Relaxed crystal structures

KCu3Cl4 (I-42m), relaxed in r2SCAN+rVV10:
{"group": "I-42m", "cell": {"a": 6.389, "c": 8.081}, "sites": [["K", "2a", 0, 0, 0], ["Cu", "2b", 0, 0, 0.5], ["Cu", "4d", 0, 0.5, 0.25], ["Cl", "8i", 0.2957, 0.2957, 0.1683]]}

CsKLi2Cl4 (I-4), relaxed in r2SCAN+rVV10:
{"group": "I-4", "cell": {"a": 7.205, "c": 8.328}, "sites": [["Cs", "2a", 0, 0, 0], ["Li", "2b", 0, 0, 0.5], ["K", "2c", 0, 0.5, 0.25], ["Li", "2d", 0, 0.5, 0.75], ["Cl", "8g", 0.345, 0.2669, 0.1428]]}

CsKAg2Cl4 (I-4), relaxed in r2SCAN+rVV10:
{"group": "I-4", "cell": {"a": 7.645, "c": 7.848}, "sites": [["Cs", "2a", 0, 0, 0], ["Ag", "2b", 0, 0, 0.5], ["K", "2c", 0, 0.5, 0.25], ["Ag", "2d", 0, 0.5, 0.75], ["Cl", "8g", 0.3149, 0.2667, 0.1517]]}

Cs2KLiCl4 (I-42d), relaxed in r2SCAN+rVV10:
{"group": "I-42d", "cell": {"a": 5.954, "c": 28.943}, "sites": [["K", "4a", 0, 0, 0], ["Li", "4b", 0, 0, 0.5], ["Cs", "8d", 0.7604, 0.25, 0.125], ["Cl", "16e", 0.2893, 0.282, 0.057]]}

K2Si3Cl14 (Pm), relaxed in r2SCAN+rVV10:
{"group": "Pm", "cell": {"a": 6.198, "b": 15.305, "c": 6.12, "beta": 88.84}, "sites": [["K", "1b", 0.64, 0.5, 0.4], ["K", "1b", 0.1491, 0.5, 0.9042], ["Cl", "1b", 0.1338, 0.5, 0.4074], ["Cl", "1b", 0.6548, 0.5, 0.894], ["Si", "1a", -0.1169, 0, -0.1607], ["Cl", "1a", -0.1446, 0, 0.1689], ["Cl", "1a", 0.1974, 0, 0.7458], ["Cl", "2c", 0.7388, 0.1081, 0.7197], ["Si", "2c", 0.2496, 0.2389, 0.3087], ["Cl", "2c", 0.2708, 0.2626, 0.6325], ["Cl", "2c", -0.0595, 0.2492, 0.2135], ["Cl", "2c", 0.3626, 0.1177, 0.2437], ["Cl", "2c", 0.4341, 0.3253, 0.1367]]}

KNa2Cl7 (I4/mmm), relaxed in r2SCAN+rVV10:
{"group": "I4/mmm", "cell": {"a": 4.068, "c": 36.579}, "sites": [["K", "2b", 0, 0, 0.5], ["Cl", "2a", 0, 0, 0], ["Cl", "4e", 0, 0, 0.0782], ["Cl", "4e", 0, 0, 0.1343], ["Cl", "4e", 0, 0, 0.2138], ["Na", "4e", 0, 0, 0.2895]]}

RbKLi2Cl4 (I-4), relaxed in r2SCAN+rVV10:
{"group": "I-4", "cell": {"a": 7.147, "c": 7.919}, "sites": [["Rb", "2a", 0, 0, 0], ["Li", "2b", 0, 0, 0.5], ["K", "2c", 0, 0.5, 0.25], ["Li", "2d", 0, 0.5, 0.75], ["Cl", "8g", 0.3357, 0.2596, 0.1363]]}

CsKSr2Cl6 (R3), relaxed in r2SCAN+rVV10:
{"group": "R3", "cell": {"a": 7.827, "c": 19.15}, "sites": [["K", "3a", 0, 0, 0.02], ["Cs", "3a", 0, 0, 0.4945], ["Sr", "3a", 0, 0, 0.2394], ["Sr", "3a", 0, 0, 0.7342], ["Cl", "9b", 0.3976, 0.0079, -0.0184], ["Cl", "9b", 0.5765, 0.016, 0.4781]]}

CsKSr2Cl6 (Immm), relaxed in r2SCAN+rVV10:
{"group": "Immm", "cell": {"a": 10.877, "b": 10.938, "c": 11.227}, "sites": [["Cs", "2a", 0, 0, 0], ["Cs", "2d", 0.5, 0, 0.5], ["K", "2b", 0, 0.5, 0.5], ["K", "2c", 0.5, 0.5, 0], ["Sr", "8k", 0.25, 0.25, 0.25], ["Cl", "8l", 0, 0.1768, 0.2807], ["Cl", "8m", 0.32, 0, 0.2185], ["Cl", "8n", 0.2153, 0.2675, 0]]}

CsKSr2Cl6 (Immm), relaxed in r2SCAN:
{"group": "Immm", "cell": {"a": 10.999, "b": 11.052, "c": 11.273}, "sites": [["Cs", "2a", 0, 0, 0], ["Cs", "2d", 0.5, 0, 0.5], ["K", "2b", 0, 0.5, 0.5], ["K", "2c", 0.5, 0.5, 0], ["Sr", "8k", 0.25, 0.25, 0.25], ["Cl", "8l", 0, 0.1804, 0.282], ["Cl", "8m", 0.3158, 0, 0.2166], ["Cl", "8n", 0.2144, 0.2694, 0]]}

CsKSr2Cl6 (Pmc21), relaxed in r2SCAN+rVV10:
{"group": "Pmc2_1", "cell": {"a": 10.941, "b": 7.511, "c": 7.975}, "sites": [["K", "2a", 0, 0.7318, 0.08], ["Cs", "2b", 0.5, 0.7755, 0.936], ["Sr", "4c", 0.2418, 0.2505, 0.0067], ["Cl", "2a", 0, 0.8752, 0.4532], ["Cl", "2b", 0.5, 0.6749, 0.5126], ["Cl", "4c", 0.1838, 0.4403, 0.3101], ["Cl", "4c", 0.2882, 0.0603, 0.702]]}

CsKSr2Cl6 (Pmmn), relaxed in r2SCAN+rVV10:
{"group": "Pmmn", "origin": 2, "cell": {"a": 4.262, "b": 10.658, "c": 13.912}, "sites": [["K", "2a", 0.25, 0.25, 0.9992], ["Cs", "2b", 0.25, 0.75, 0.4948], ["Sr", "4e", 0.25, -0.0007, 0.764], ["Cl", "2a", 0.25, 0.25, 0.6963], ["Cl", "2b", 0.25, 0.75, 0.8381], ["Cl", "4e", 0.25, 0.5599, 0.1034], ["Cl", "4e", 0.25, 0.4486, 0.3726]]}
